Relaxed structures from a DFT study of the etch step *RuF5 + *F → RuF6(g) (the Ru is an adatom, and takes F from the terrace) on Ru(0001) with 1.0 F per nm² on its terrace

They can include metastable forms and reference structures, such as a clean host or a free molecule. Learned potentials proposed many of the starting structures, and made any amorphous part.

A slab (F6Ru65), relaxed in r2SCAN+rVV10 with the first 32 atoms held:
71
Lattice="10.788 0 0 -5.394 9.3427 0 0 0 22.5" pbc="T T F"
Ru 0 1.557 6
Ru 2.697 1.557 6
Ru 5.394 1.557 6
Ru 8.091 1.557 6
Ru -1.348 3.893 6
Ru 1.349 3.893 6
Ru 4.046 3.893 6
Ru 6.743 3.893 6
Ru -2.697 6.229 6
Ru 0 6.229 6
Ru 2.697 6.229 6
Ru 5.394 6.229 6
Ru -4.045 8.564 6
Ru -1.348 8.564 6
Ru 1.349 8.564 6
Ru 4.046 8.564 6
Ru 1.349 0.779 8.126
Ru 4.045 0.779 8.126
Ru 6.743 0.779 8.126
Ru 9.44 0.779 8.126
Ru 0 3.114 8.126
Ru 2.697 3.114 8.126
Ru 5.394 3.114 8.126
Ru 8.091 3.114 8.126
Ru -1.348 5.45 8.126
Ru 1.349 5.45 8.126
Ru 4.046 5.45 8.126
Ru 6.743 5.45 8.126
Ru -2.697 7.786 8.126
Ru 0 7.786 8.126
Ru 2.697 7.786 8.126
Ru 5.394 7.786 8.126
Ru 2.704 1.548 10.247
Ru -0.014 1.557 10.246
Ru 8.086 1.563 10.247
Ru 1.349 3.895 10.231
Ru 4.05 8.569 10.232
Ru 5.391 1.566 10.26
Ru -1.355 3.899 10.265
Ru 4.043 3.908 10.287
Ru 6.733 3.895 10.253
Ru -2.702 6.228 10.265
Ru -0.002 6.235 10.268
Ru 2.684 6.237 10.284
Ru 5.376 6.23 10.269
Ru -4.043 8.558 10.27
Ru -1.357 8.567 10.257
Ru 1.341 8.561 10.263
Ru 1.339 0.801 12.296
Ru 4.068 0.778 12.288
Ru 6.733 0.816 12.288
Ru 9.426 0.784 12.274
Ru 2.689 3.049 12.286
Ru 0.013 3.084 12.277
Ru 5.405 3.113 12.301
Ru 8.065 3.128 12.299
Ru 1.244 5.386 12.346
Ru -1.394 5.454 12.298
Ru 6.742 5.45 12.3
Ru -2.706 7.771 12.295
Ru 0.002 7.793 12.343
Ru 5.437 7.806 12.294
Ru 2.716 7.909 12.334
Ru 4.073 5.441 12.373
F 1.387 2.242 13.918
F 3.323 8.23 14.335
F 1.119 4.899 14.365
Ru 2.273 6.516 14.369
F 0.505 7.572 14.356
F 3.989 5.479 14.455
F 2.131 6.642 16.228

A slab (F6Ru65), relaxed in r2SCAN+rVV10 with the first 32 atoms held:
71
Lattice="10.788 0 0 -5.394 9.3427 0 0 0 22.5" pbc="T T F"
Ru 0 1.557 6
Ru 2.697 1.557 6
Ru 5.394 1.557 6
Ru 8.091 1.557 6
Ru -1.348 3.893 6
Ru 1.349 3.893 6
Ru 4.046 3.893 6
Ru 6.743 3.893 6
Ru -2.697 6.229 6
Ru 0 6.229 6
Ru 2.697 6.229 6
Ru 5.394 6.229 6
Ru -4.045 8.564 6
Ru -1.348 8.564 6
Ru 1.349 8.564 6
Ru 4.046 8.564 6
Ru 1.349 0.779 8.126
Ru 4.045 0.779 8.126
Ru 6.743 0.779 8.126
Ru 9.44 0.779 8.126
Ru 0 3.114 8.126
Ru 2.697 3.114 8.126
Ru 5.394 3.114 8.126
Ru 8.091 3.114 8.126
Ru -1.348 5.45 8.126
Ru 1.349 5.45 8.126
Ru 4.046 5.45 8.126
Ru 6.743 5.45 8.126
Ru -2.697 7.786 8.126
Ru 0 7.786 8.126
Ru 2.697 7.786 8.126
Ru 5.394 7.786 8.126
Ru 5.384 1.56 10.249
Ru 8.091 1.557 10.236
Ru 1.346 3.885 10.241
Ru 6.734 3.903 10.237
Ru 4.044 8.566 10.237
Ru -0.011 1.563 10.258
Ru 2.7 1.554 10.26
Ru -1.352 3.898 10.261
Ru 4.035 3.91 10.288
Ru -2.704 6.225 10.261
Ru -0.005 6.235 10.271
Ru 2.684 6.237 10.286
Ru 5.378 6.224 10.268
Ru -4.043 8.563 10.256
Ru -1.355 8.569 10.258
Ru 1.339 8.559 10.284
Ru 1.341 0.782 12.292
Ru 4.01 0.774 12.293
Ru 6.739 0.829 12.286
Ru 9.479 0.773 12.281
Ru 0.01 3.09 12.284
Ru 2.682 3.051 12.294
Ru 5.406 3.11 12.297
Ru 8.062 3.117 12.3
Ru 1.25 5.372 12.339
Ru -1.385 5.45 12.293
Ru 6.745 5.481 12.298
Ru -2.711 7.785 12.295
Ru -0.007 7.774 12.344
Ru 5.446 7.813 12.289
Ru 2.716 7.908 12.338
Ru 4.068 5.444 12.371
F 6.74 2.32 13.927
F 1.245 4.756 14.351
Ru 2.28 6.472 14.365
F 0.486 7.489 14.352
F 3.203 8.251 14.352
F 4.021 5.478 14.454
F 2.112 6.56 16.224

A slab (F6Ru65), relaxed in r2SCAN+rVV10 with the first 32 atoms held:
71
Lattice="10.788 0 0 -5.394 9.3427 0 0 0 22.5" pbc="T T F"
Ru 0 1.557 6
Ru 2.697 1.557 6
Ru 5.394 1.557 6
Ru 8.091 1.557 6
Ru -1.348 3.893 6
Ru 1.349 3.893 6
Ru 4.046 3.893 6
Ru 6.743 3.893 6
Ru -2.697 6.229 6
Ru 0 6.229 6
Ru 2.697 6.229 6
Ru 5.394 6.229 6
Ru -4.045 8.564 6
Ru -1.348 8.564 6
Ru 1.349 8.564 6
Ru 4.046 8.564 6
Ru 1.349 0.779 8.126
Ru 4.045 0.779 8.126
Ru 6.743 0.779 8.126
Ru 9.44 0.779 8.126
Ru 0 3.114 8.126
Ru 2.697 3.114 8.126
Ru 5.394 3.114 8.126
Ru 8.091 3.114 8.126
Ru -1.348 5.45 8.126
Ru 1.349 5.45 8.126
Ru 4.046 5.45 8.126
Ru 6.743 5.45 8.126
Ru -2.697 7.786 8.126
Ru 0 7.786 8.126
Ru 2.697 7.786 8.126
Ru 5.394 7.786 8.126
Ru -0.002 1.558 10.255
Ru 2.694 1.56 10.255
Ru 5.392 1.553 10.252
Ru 8.09 1.561 10.255
Ru -1.352 3.892 10.255
Ru 1.348 3.892 10.255
Ru 4.043 3.894 10.258
Ru 6.741 3.894 10.258
Ru -2.694 6.233 10.252
Ru -0.002 6.225 10.263
Ru 2.69 6.233 10.252
Ru 5.391 6.23 10.258
Ru -4.05 8.566 10.255
Ru -1.356 8.568 10.263
Ru 1.35 8.568 10.263
Ru 4.046 8.565 10.255
Ru 1.343 0.782 12.306
Ru 4.034 0.758 12.296
Ru 6.748 0.759 12.296
Ru 9.439 0.782 12.306
Ru -0.002 3.113 12.306
Ru 2.665 3.1 12.293
Ru 5.391 3.093 12.308
Ru 8.117 3.099 12.293
Ru -1.328 5.456 12.296
Ru 1.322 5.455 12.296
Ru 4.023 5.463 12.309
Ru 6.759 5.464 12.308
Ru -2.685 7.806 12.296
Ru -0.005 7.788 12.299
Ru 2.68 7.807 12.296
Ru 5.391 7.82 12.293
F 5.395 3.081 14.367
F 4.013 5.469 14.367
F 6.773 5.469 14.367
Ru 5.394 4.674 15.588
F 4.041 3.891 16.57
F 6.747 3.892 16.569
F 5.393 6.237 16.568

A slab (F6Ru65, net moment 2.3 μB), relaxed in r2SCAN+rVV10 with the first 32 atoms held:
71
Lattice="10.788 0 0 -5.394 9.3427 0 0 0 22.5" pbc="T T F"
Ru 0 1.557 6
Ru 2.697 1.557 6
Ru 5.394 1.557 6
Ru 8.091 1.557 6
Ru -1.348 3.893 6
Ru 1.349 3.893 6
Ru 4.046 3.893 6
Ru 6.743 3.893 6
Ru -2.697 6.229 6
Ru 0 6.229 6
Ru 2.697 6.229 6
Ru 5.394 6.229 6
Ru -4.045 8.564 6
Ru -1.348 8.564 6
Ru 1.349 8.564 6
Ru 4.046 8.564 6
Ru 1.349 0.779 8.126
Ru 4.045 0.779 8.126
Ru 6.743 0.779 8.126
Ru 9.44 0.779 8.126
Ru 0 3.114 8.126
Ru 2.697 3.114 8.126
Ru 5.394 3.114 8.126
Ru 8.091 3.114 8.126
Ru -1.348 5.45 8.126
Ru 1.349 5.45 8.126
Ru 4.046 5.45 8.126
Ru 6.743 5.45 8.126
Ru -2.697 7.786 8.126
Ru 0 7.786 8.126
Ru 2.697 7.786 8.126
Ru 5.394 7.786 8.126
Ru -0.002 1.558 10.254
Ru 2.694 1.56 10.254
Ru 5.392 1.554 10.253
Ru 8.09 1.561 10.255
Ru -1.352 3.892 10.254
Ru 1.348 3.892 10.255
Ru 4.042 3.894 10.259
Ru 6.742 3.894 10.26
Ru -2.695 6.232 10.253
Ru -0.002 6.225 10.263
Ru 2.69 6.233 10.253
Ru 5.391 6.23 10.26
Ru -4.05 8.565 10.254
Ru -1.356 8.568 10.263
Ru 1.35 8.568 10.262
Ru 4.046 8.564 10.254
Ru 1.343 0.782 12.306
Ru 4.034 0.759 12.296
Ru 6.748 0.759 12.296
Ru 9.438 0.781 12.306
Ru -0.003 3.113 12.306
Ru 2.664 3.099 12.292
Ru 5.39 3.093 12.309
Ru 8.117 3.098 12.292
Ru -1.328 5.456 12.296
Ru 1.322 5.454 12.296
Ru 4.022 5.463 12.309
Ru 6.759 5.464 12.309
Ru -2.686 7.805 12.296
Ru -0.005 7.788 12.299
Ru 2.68 7.807 12.296
Ru 5.391 7.821 12.292
F 5.374 3.077 14.4
F 3.997 5.457 14.399
F 6.792 5.475 14.394
Ru 5.397 4.677 15.591
F 6.743 3.872 16.543
F 5.38 6.247 16.535
F 4.058 3.902 16.597

A slab (F6Ru65), relaxed in r2SCAN+rVV10 with the first 32 atoms held:
71
Lattice="10.788 0 0 -5.394 9.3427 0 0 0 22.5" pbc="T T F"
Ru 0 1.557 6
Ru 2.697 1.557 6
Ru 5.394 1.557 6
Ru 8.091 1.557 6
Ru -1.348 3.893 6
Ru 1.349 3.893 6
Ru 4.046 3.893 6
Ru 6.743 3.893 6
Ru -2.697 6.229 6
Ru 0 6.229 6
Ru 2.697 6.229 6
Ru 5.394 6.229 6
Ru -4.045 8.564 6
Ru -1.348 8.564 6
Ru 1.349 8.564 6
Ru 4.046 8.564 6
Ru 1.349 0.779 8.126
Ru 4.045 0.779 8.126
Ru 6.743 0.779 8.126
Ru 9.44 0.779 8.126
Ru 0 3.114 8.126
Ru 2.697 3.114 8.126
Ru 5.394 3.114 8.126
Ru 8.091 3.114 8.126
Ru -1.348 5.45 8.126
Ru 1.349 5.45 8.126
Ru 4.046 5.45 8.126
Ru 6.743 5.45 8.126
Ru -2.697 7.786 8.126
Ru 0 7.786 8.126
Ru 2.697 7.786 8.126
Ru 5.394 7.786 8.126
Ru -1.355 3.888 10.241
Ru 1.356 3.881 10.233
Ru -0.013 6.246 10.232
Ru 2.703 6.233 10.221
Ru 5.41 6.231 10.245
Ru 0.002 1.548 10.254
Ru 2.701 1.562 10.281
Ru 5.387 1.561 10.26
Ru 8.09 1.555 10.256
Ru 4.039 3.882 10.267
Ru 6.738 3.898 10.256
Ru -2.698 6.233 10.27
Ru -4.045 8.569 10.271
Ru -1.344 8.574 10.275
Ru 1.336 8.565 10.27
Ru 4.047 8.573 10.258
Ru 1.345 0.758 12.304
Ru 4.047 0.787 12.317
Ru 6.745 0.804 12.305
Ru 9.44 0.781 12.297
Ru -0.033 3.134 12.275
Ru 5.409 3.104 12.303
Ru 8.044 3.097 12.294
Ru -1.366 5.405 12.297
Ru 1.362 5.479 12.264
Ru 4.043 5.466 12.264
Ru 6.751 5.457 12.297
Ru -2.718 7.803 12.304
Ru 2.708 7.819 12.285
Ru 5.425 7.805 12.297
Ru 2.677 3.125 12.393
Ru 0.023 7.781 12.361
F -0.299 4.264 14.013
F 3.607 5.692 14.17
F 0.433 7.344 14.349
F 2.229 3.62 14.498
Ru 1.433 5.491 14.73
F 2.38 6.56 15.912
F 0.073 5.386 15.99

A slab (F6Ru65), relaxed in r2SCAN+rVV10 with the first 32 atoms held:
71
Lattice="10.788 0 0 -5.394 9.3427 0 0 0 22.5" pbc="T T F"
Ru 0 1.557 6
Ru 2.697 1.557 6
Ru 5.394 1.557 6
Ru 8.091 1.557 6
Ru -1.348 3.893 6
Ru 1.349 3.893 6
Ru 4.046 3.893 6
Ru 6.743 3.893 6
Ru -2.697 6.229 6
Ru 0 6.229 6
Ru 2.697 6.229 6
Ru 5.394 6.229 6
Ru -4.045 8.564 6
Ru -1.348 8.564 6
Ru 1.349 8.564 6
Ru 4.046 8.564 6
Ru 1.349 0.779 8.126
Ru 4.045 0.779 8.126
Ru 6.743 0.779 8.126
Ru 9.44 0.779 8.126
Ru 0 3.114 8.126
Ru 2.697 3.114 8.126
Ru 5.394 3.114 8.126
Ru 8.091 3.114 8.126
Ru -1.348 5.45 8.126
Ru 1.349 5.45 8.126
Ru 4.046 5.45 8.126
Ru 6.743 5.45 8.126
Ru -2.697 7.786 8.126
Ru 0 7.786 8.126
Ru 2.697 7.786 8.126
Ru 5.394 7.786 8.126
Ru 1.354 3.869 10.213
Ru 2.695 6.233 10.24
Ru 5.397 6.235 10.232
Ru -0.012 6.255 10.203
Ru -0.007 1.565 10.268
Ru 2.699 1.562 10.272
Ru 5.394 1.555 10.258
Ru 8.089 1.556 10.262
Ru -1.342 3.887 10.257
Ru 4.038 3.889 10.264
Ru 6.752 3.898 10.265
Ru -2.705 6.228 10.265
Ru -4.051 8.578 10.272
Ru -1.348 8.582 10.266
Ru 1.343 8.566 10.279
Ru 4.051 8.581 10.281
Ru 1.349 0.773 12.303
Ru 4.047 0.791 12.306
Ru 6.747 0.806 12.31
Ru 9.432 0.792 12.307
Ru 2.729 3.136 12.346
Ru 5.423 3.077 12.294
Ru 8.069 3.105 12.3
Ru -0.008 3.151 12.344
Ru -1.378 5.445 12.274
Ru 1.276 5.426 12.252
Ru 4.091 5.45 12.28
Ru 6.718 5.468 12.311
Ru -2.691 7.829 12.291
Ru -0.011 7.785 12.341
Ru 2.711 7.802 12.337
Ru 5.416 7.805 12.319
F 5.516 6.329 13.927
F 0.122 3.969 14.28
F 2.844 4.056 14.343
F 0.134 7.147 14.35
F 2.77 7.153 14.392
Ru 1.506 5.607 14.454
F 0.932 5.366 16.233
